Relaxed point defects in Ni4GeSi3 (P21/m)

Each is one defect in a periodic cell, named by the atoms that it adds and removes. Nearby atoms may have rearranged, and its site needn't be the most stable one. Unless it was free, the lattice is the bulk crystal's, which may come from another functional.

One interstitial He atom (Ge12HeNi48Si36), relaxed in r2SCAN with the lattice free:
97
Lattice="5.1674 0 11.3272 15.5708 0 11.3317 5.133 10.0435 22.6523" pbc="T T T"
Si 3.543 0.854 5.234
Si 1.638 2.52 6.114
Ni 5.253 0.843 6.713
Ni 7.766 0.83 7.397
Ge 4.218 2.507 8.031
Si 6.134 0.838 8.982
Ni 5.137 2.508 10.272
Si 8.725 0.849 10.845
Si 3.507 4.182 10.858
Si 6.822 2.525 11.766
Ni 10.397 0.828 12.377
Ni 5.191 4.179 12.372
Ni 7.839 0.916 13.024
Ni 13.011 0.854 13.054
Si 9.428 2.516 13.67
Ge 11.305 0.836 14.633
Ge 6.117 4.189 14.621
Ge 16.511 0.965 14.699
Ni 7.804 2.541 15.267
Ni 12.975 2.517 15.269
Ni 10.302 2.519 15.954
Ni 5.1 5.85 15.951
Si 13.911 0.837 16.546
Si 8.69 4.18 16.581
Si 12.012 2.507 17.444
Si 6.811 5.863 17.442
Ni 15.621 0.85 18.031
Ni 10.419 4.172 18.049
Ni 5.218 7.527 18.038
Ni 18.125 0.839 18.735
Ni 7.724 4.185 18.738
Ni 12.926 4.184 18.74
Ge 14.592 2.514 19.353
Ge 9.391 5.855 19.35
Si 16.501 0.84 20.318
Si 11.294 4.183 20.316
Si 16.496 4.186 20.318
Si 6.1 7.532 20.307
Ni 12.881 2.515 20.922
Ni 18.08 2.508 20.937
Ni 7.679 5.855 20.92
Ni 12.878 5.861 20.935
Ni 15.513 2.515 21.604
Ni 10.312 5.855 21.602
Ni 5.105 9.207 21.594
Si 19.075 0.837 22.2
Si 13.876 4.187 22.188
Si 8.691 7.52 22.17
Si 6.869 9.207 22.983
Si 17.192 2.521 23.117
Si 11.99 5.848 23.115
Ni 20.753 0.863 23.708
Ni 15.56 4.19 23.702
Ni 10.362 7.542 23.702
Ni 7.804 7.453 24.349
Ni 12.994 4.175 24.374
Ni 18.195 4.194 24.376
Ni 12.977 7.516 24.379
Si 19.763 2.519 25.004
Si 9.393 5.854 24.995
Si 14.562 5.851 25.002
Si 9.318 9.207 24.979
Ge 16.486 4.181 25.951
Ge 16.477 7.405 26.024
Ge 11.271 7.534 25.958
Ni 18.173 5.828 26.596
Ni 12.94 5.852 26.594
Ni 7.772 9.207 26.664
Ni 20.638 2.573 27.317
Ni 15.436 5.797 27.315
Ni 10.261 9.207 27.28
Si 19.059 4.19 27.91
Si 13.876 7.533 27.871
Si 17.174 5.849 28.771
Si 11.969 9.207 28.763
Ni 20.788 4.198 29.379
Ni 15.586 7.52 29.356
Ni 12.899 7.539 30.05
Ni 18.091 7.531 30.06
Ge 19.754 5.863 30.687
Ge 9.352 9.207 30.672
Ge 14.585 9.207 30.656
Si 16.466 7.53 31.643
Ni 12.871 9.207 32.206
Ni 18.051 9.207 32.265
Ni 20.673 5.861 32.929
Ni 15.486 9.207 32.924
Si 19.041 7.532 33.525
Si 22.358 5.845 34.423
Si 17.168 9.207 34.447
Ni 20.719 7.507 35.033
Si 19.679 9.207 36.308
He 21.953 9.207 36.31
Ni 18.1 9.207 37.919
Ni 20.639 9.207 38.584
Si 24.246 7.516 39.218
Si 22.33 9.207 40.101

One interstitial H atom (Ge12HNi48Si36), relaxed in r2SCAN with the lattice free:
97
Lattice="5.1669 0 11.3007 15.5716 0 11.3039 5.1314 10.0312 22.5997" pbc="T T T"
Si 3.536 0.839 5.208
Si 1.644 2.505 6.075
Ni 5.262 0.835 6.676
Ni 7.768 0.838 7.37
Ge 4.234 2.508 7.988
Si 6.143 0.835 8.953
Ni 5.156 2.512 10.239
Si 8.686 0.864 10.812
Si 3.517 4.176 10.83
Si 6.837 2.513 11.751
Ni 5.208 0.832 12.33
Ni 10.388 0.842 12.335
Ni 5.203 4.18 12.333
Ni 7.834 0.834 13.008
Ni 13.034 0.833 13.001
Si 9.413 2.512 13.628
Ge 11.327 0.826 14.586
Ge 16.522 0.837 14.585
Ge 6.124 4.179 14.584
Ni 7.786 2.504 15.207
Ni 12.991 2.501 15.203
Ni 10.297 2.5 15.895
Ni 5.095 5.853 15.893
Si 13.912 0.833 16.499
Si 8.706 4.178 16.494
Si 12.016 2.506 17.374
Si 6.813 5.848 17.372
Ni 15.626 0.835 17.983
Ni 10.424 4.177 17.972
Ni 5.227 7.518 17.975
Ni 18.14 0.839 18.677
Ni 7.73 4.175 18.665
Ni 12.932 4.178 18.667
Ge 14.596 2.508 19.291
Ge 9.394 5.845 19.29
Si 16.512 0.844 20.25
Si 11.295 4.185 20.246
Si 16.498 4.169 20.247
Si 6.107 7.519 20.252
Ni 12.881 2.527 20.861
Ni 18.093 2.517 20.865
Ni 7.679 5.826 20.859
Ni 12.891 5.837 20.864
Ni 15.517 2.499 21.545
Ni 10.315 5.854 21.544
Ni 5.122 9.192 21.537
Si 19.108 0.856 22.11
Si 13.886 4.178 22.132
Si 8.651 7.489 22.112
Si 17.209 2.506 23.046
Si 12.007 5.847 23.044
Si 6.812 9.192 23.044
Ni 15.572 4.174 23.635
Ni 10.353 7.511 23.634
Ni 13.001 4.181 24.31
Ni 18.203 4.172 24.311
Ni 7.799 7.52 24.307
Ni 12.998 7.521 24.3
Si 19.79 2.503 24.923
Si 9.377 5.842 24.927
Si 14.588 5.85 24.921
Si 9.344 9.192 25.008
Ge 16.493 4.175 25.886
Ge 11.292 7.528 25.885
Ni 18.155 5.85 26.509
Ni 12.956 5.852 26.502
Ni 7.722 9.192 26.54
Ni 20.666 2.506 27.2
Ni 15.464 5.847 27.198
Ni 10.256 9.192 27.212
Si 19.075 4.176 27.796
Si 13.877 7.52 27.798
Si 17.18 5.849 28.678
Si 11.986 9.192 28.681
Ni 20.793 4.177 29.275
Ni 15.59 7.518 29.282
Ni 12.9 7.515 29.969
Ni 18.105 7.514 29.976
Ge 19.77 5.845 30.591
Ge 9.373 9.192 30.583
Ge 14.561 9.192 30.588
Si 16.477 7.51 31.549
Ni 12.864 9.192 32.172
Ni 18.068 9.192 32.151
Ni 20.692 5.842 32.842
Ni 15.513 9.192 32.841
Si 19.073 7.497 33.409
Si 17.319 9.192 34.303
Si 22.373 5.84 34.354
H 15.418 9.192 34.503
Ni 20.744 7.521 34.933
Si 19.76 9.192 36.227
Ge 21.654 7.516 37.185
Ni 18.129 9.192 37.808
Ni 20.635 9.192 38.504
Si 24.239 7.515 39.111
Si 22.342 9.192 40.002

One interstitial B atom (BGe12Ni48Si36), relaxed in r2SCAN with the lattice free:
97
Lattice="5.1677 0 11.2902 15.5447 0 11.3072 5.1469 10.094 22.5719" pbc="T T T"
Si 3.544 0.842 5.2
Si 1.653 2.526 6.094
Ni 5.253 0.845 6.686
Ni 7.761 0.85 7.377
Ge 4.227 2.526 7.989
Si 6.137 0.857 8.951
Ni 5.144 2.518 10.238
Si 8.717 0.839 10.808
Si 3.528 4.224 10.799
Si 6.838 2.512 11.742
Ni 5.21 0.851 12.328
Ni 10.375 0.879 12.336
Ni 5.187 4.184 12.327
Ni 7.837 0.856 13.006
Ni 13.043 0.905 13.046
Si 9.43 2.53 13.642
Ge 16.501 0.847 14.597
Ge 11.314 0.865 14.61
Ge 6.126 4.198 14.601
Ni 7.789 2.52 15.214
Ni 12.977 2.544 15.222
Ni 10.293 2.54 15.911
Ni 5.11 5.903 15.877
Si 13.893 0.856 16.502
Si 8.704 4.207 16.493
Si 12.009 2.537 17.393
Si 6.813 5.895 17.372
Ni 15.608 0.852 17.987
Ni 10.419 4.211 17.979
Ni 5.223 7.579 17.966
Ni 18.107 0.837 18.683
Ni 7.74 4.213 18.659
Ni 12.919 4.226 18.674
Ge 14.583 2.537 19.287
Ge 9.384 5.893 19.261
Si 16.494 4.206 20.25
Si 6.104 7.579 20.246
Si 16.494 0.839 20.279
Si 11.306 4.224 20.271
Ni 12.878 2.531 20.861
Ni 18.066 2.532 20.869
Ni 7.69 5.902 20.853
Ni 12.853 5.992 20.901
Ni 15.501 2.545 21.536
Ni 10.352 5.975 21.532
Ni 5.138 9.3 21.528
Si 19.05 0.843 22.123
Si 13.862 4.22 22.114
Si 8.629 7.579 22.124
Si 17.194 2.551 23.04
Si 6.831 9.275 23.043
Si 11.978 5.732 23.132
Ni 15.566 4.213 23.627
Ni 10.403 7.579 23.585
Ni 12.979 7.579 24.221
Ni 13.022 4.158 24.328
Ni 18.193 4.207 24.304
Ni 7.819 7.579 24.294
Si 19.786 2.533 24.941
Si 9.403 5.888 24.888
Si 14.573 5.897 24.905
Si 9.403 9.269 24.888
Ge 16.48 4.217 25.878
Ge 11.315 7.579 25.869
Ni 12.949 5.877 26.488
Ni 18.152 5.889 26.486
Ni 7.775 9.269 26.469
Ni 20.649 2.524 27.21
Ni 15.448 5.892 27.18
Ni 10.277 9.255 27.167
Si 19.068 4.221 27.789
Si 13.846 7.579 27.752
Si 17.176 5.886 28.645
Si 11.981 9.262 28.662
Ni 15.577 7.579 29.202
Ni 20.777 4.218 29.275
Ni 12.889 7.579 29.94
Ni 18.113 7.579 29.915
Ge 19.747 5.896 30.588
Ge 9.37 9.261 30.571
Ge 14.551 9.264 30.551
Si 16.398 7.579 31.343
Ni 12.858 9.255 32.143
Ni 18.021 9.166 32.191
Ni 20.682 5.857 32.835
Ni 15.52 9.182 32.822
B 17.091 7.579 33.421
Si 19.237 7.579 33.362
Si 22.375 5.882 34.35
Si 17.146 9.425 34.422
Ni 20.752 7.579 34.949
Si 19.741 9.26 36.195
Ge 21.656 7.579 37.189
Ni 18.116 9.28 37.778
Ni 20.616 9.265 38.47
Si 24.235 7.579 39.049
Si 22.344 9.271 39.935

One interstitial C atom (CGe12Ni48Si36), relaxed in r2SCAN with the lattice free:
97
Lattice="5.1587 0 11.297 15.5409 0 11.3032 5.1264 10.1084 22.5909" pbc="T T T"
Si 3.541 0.839 5.179
Si 1.643 2.526 6.067
Ni 5.241 0.839 6.675
Ni 7.732 0.867 7.37
Ge 4.228 2.535 7.979
Si 6.08 0.876 8.949
Ni 5.144 2.552 10.25
Si 8.683 0.87 10.866
Si 3.492 4.181 10.863
Si 6.832 2.53 11.768
Ni 10.39 0.857 12.379
Ni 5.199 4.195 12.376
Ni 7.818 0.839 13.027
Ni 13.025 0.857 13.034
Si 9.404 2.523 13.644
Ge 11.31 0.836 14.614
Ge 16.494 0.836 14.61
Ge 6.119 4.215 14.611
Ni 7.77 2.524 15.209
Ni 12.962 2.527 15.212
Ni 10.276 2.53 15.897
Ni 5.096 5.905 15.912
Si 13.879 0.843 16.497
Si 8.688 4.208 16.494
Si 11.992 2.526 17.367
Si 6.815 5.896 17.398
Ni 10.422 4.202 17.949
Ni 15.613 0.85 17.952
Ni 5.232 7.58 17.983
Ni 18.131 0.854 18.646
Ni 12.94 4.198 18.643
Ni 7.7 4.185 18.664
Ge 14.578 2.516 19.279
Ge 9.36 5.837 19.275
Si 16.512 0.891 20.193
Si 11.321 4.161 20.19
Si 16.43 4.176 20.249
Si 6.1 7.58 20.257
Ni 7.616 5.797 20.847
Ni 12.871 2.513 20.871
Ni 18.062 2.538 20.874
Ni 12.896 5.861 20.872
Ni 10.329 5.659 21.52
Ni 5.091 9.271 21.531
Ni 15.493 2.499 21.55
C 10.166 7.58 21.771
Si 8.387 7.58 22.045
Si 19.067 0.868 22.129
Si 13.876 4.183 22.126
Si 17.181 2.521 23.068
Si 12.021 5.849 23.059
Si 6.773 9.302 23.052
Ni 15.542 4.194 23.649
Ni 20.734 0.857 23.652
Ni 10.382 7.58 23.664
Ni 12.993 4.194 24.328
Ni 18.168 4.212 24.327
Ni 7.784 7.58 24.27
Ni 12.987 7.58 24.289
Si 19.754 2.529 24.945
Si 9.375 5.895 24.938
Si 14.556 5.897 24.921
Si 9.375 9.264 24.938
Ge 16.462 4.215 25.904
Ge 11.285 7.58 25.896
Ni 12.938 5.901 26.519
Ni 18.124 5.906 26.512
Ni 7.742 9.254 26.505
Ni 20.625 2.522 27.197
Ni 15.441 5.907 27.208
Ni 10.255 9.255 27.209
Si 19.049 4.212 27.776
Si 13.862 7.58 27.818
Si 17.158 5.898 28.685
Si 11.973 9.264 28.695
Ni 20.75 4.213 29.272
Ni 15.553 7.58 29.359
Ni 12.905 7.58 29.994
Ni 18.062 7.58 29.973
Ge 19.74 5.898 30.576
Ge 9.357 9.262 30.57
Ge 14.519 9.323 30.572
Si 16.483 7.58 31.6
Ni 12.775 9.363 32.144
Ni 18.054 9.299 32.169
Ni 20.632 5.889 32.835
Ni 15.488 9.501 32.817
Si 18.996 7.58 33.403
Si 22.314 5.858 34.355
Si 17.179 9.311 34.356
Ni 20.692 7.58 34.928
Si 19.715 9.263 36.218
Ge 21.621 7.58 37.178
Ni 18.097 9.259 37.816
Ni 20.6 9.253 38.505
Si 24.203 7.58 39.104
Si 22.316 9.261 39.982

One interstitial N atom (Ge12NNi48Si36), relaxed in r2SCAN with the lattice free:
97
Lattice="5.1336 0.0001 11.2868 15.4755 0 11.2882 5.0964 10.1526 22.5729" pbc="T T T"
Si 3.523 0.838 5.167
Si 1.648 2.524 6.073
Ni 5.245 0.885 6.645
Ni 7.723 0.844 7.35
Ge 4.19 2.527 7.974
Si 6.108 0.859 8.953
Ni 5.118 2.544 10.236
Si 8.627 0.856 10.829
Si 3.456 4.217 10.828
Si 6.795 2.53 11.766
Ni 10.321 0.87 12.342
Ni 5.15 4.203 12.341
Ni 5.188 0.858 12.35
Ni 7.779 0.832 13.007
Ni 12.96 0.875 13.047
Si 9.359 2.533 13.631
Ge 11.246 0.847 14.597
Ge 16.424 0.838 14.596
Ge 6.075 4.226 14.597
Ni 7.729 2.534 15.199
Ni 12.9 2.539 15.199
Ni 10.231 2.547 15.885
Ni 5.07 5.933 15.867
Si 13.817 0.843 16.465
Si 8.646 4.231 16.464
Si 11.953 2.55 17.361
Si 6.758 5.93 17.374
Ni 15.519 0.856 17.955
Ni 10.348 4.217 17.954
Ni 5.179 7.613 17.984
Ni 18.026 0.838 18.624
Ni 7.685 4.23 18.637
Ni 12.855 4.236 18.623
Ge 14.494 2.547 19.262
Ge 9.327 5.888 19.263
Si 16.396 0.876 20.218
Si 11.225 4.197 20.217
Si 16.413 4.215 20.24
Si 6.029 7.613 20.245
Ni 12.8 2.516 20.852
Ni 17.971 2.557 20.853
Ni 12.838 5.663 20.949
Ni 7.621 5.928 20.861
Ni 15.422 2.529 21.524
Ni 10.211 5.842 21.542
Ni 5.076 9.321 21.506
Si 8.618 7.613 22.108
Si 18.985 0.933 22.171
Si 13.814 4.14 22.171
Si 6.743 9.298 23.042
Si 17.1 2.543 23.053
Si 11.911 5.843 23.066
Ni 15.493 4.216 23.638
Ni 10.334 7.613 23.574
Ni 12.904 7.613 24.175
Ni 12.923 4.199 24.333
Ni 18.083 4.242 24.294
Ni 7.751 7.613 24.279
Si 19.664 2.54 24.919
Si 9.333 5.928 24.87
Si 14.481 5.926 24.877
Si 9.333 9.298 24.87
Ge 11.238 7.613 25.833
Ge 16.386 4.236 25.882
Ni 12.868 5.927 26.483
Ni 18.045 5.928 26.458
Ni 7.703 9.298 26.456
Ni 20.535 2.527 27.172
Ni 15.36 5.93 27.166
Ni 10.204 9.293 27.154
Si 18.961 4.236 27.742
Si 13.792 7.613 27.775
Si 17.076 5.913 28.635
Si 11.892 9.296 28.661
Ni 20.684 4.189 29.22
Ni 15.514 7.613 29.296
Ni 18.058 7.613 29.82
Ni 12.814 7.613 29.948
Ge 19.66 5.844 30.533
Ge 14.461 9.338 30.549
Ge 9.318 9.382 30.532
Si 16.124 7.613 31.614
N 17.831 7.613 31.774
Ni 12.755 9.298 32.148
Ni 17.972 9.563 32.235
Ni 20.551 5.905 32.794
Ni 15.345 9.384 32.829
Si 18.916 7.613 33.26
Si 22.218 5.928 34.33
Si 17.045 9.383 34.353
Ni 20.567 7.613 34.872
Si 19.614 9.3 36.164
Ge 21.506 7.613 37.131
Ni 18.002 9.299 37.77
Ni 20.493 9.296 38.453
Si 24.1 7.613 39.015
Si 22.21 9.313 39.922
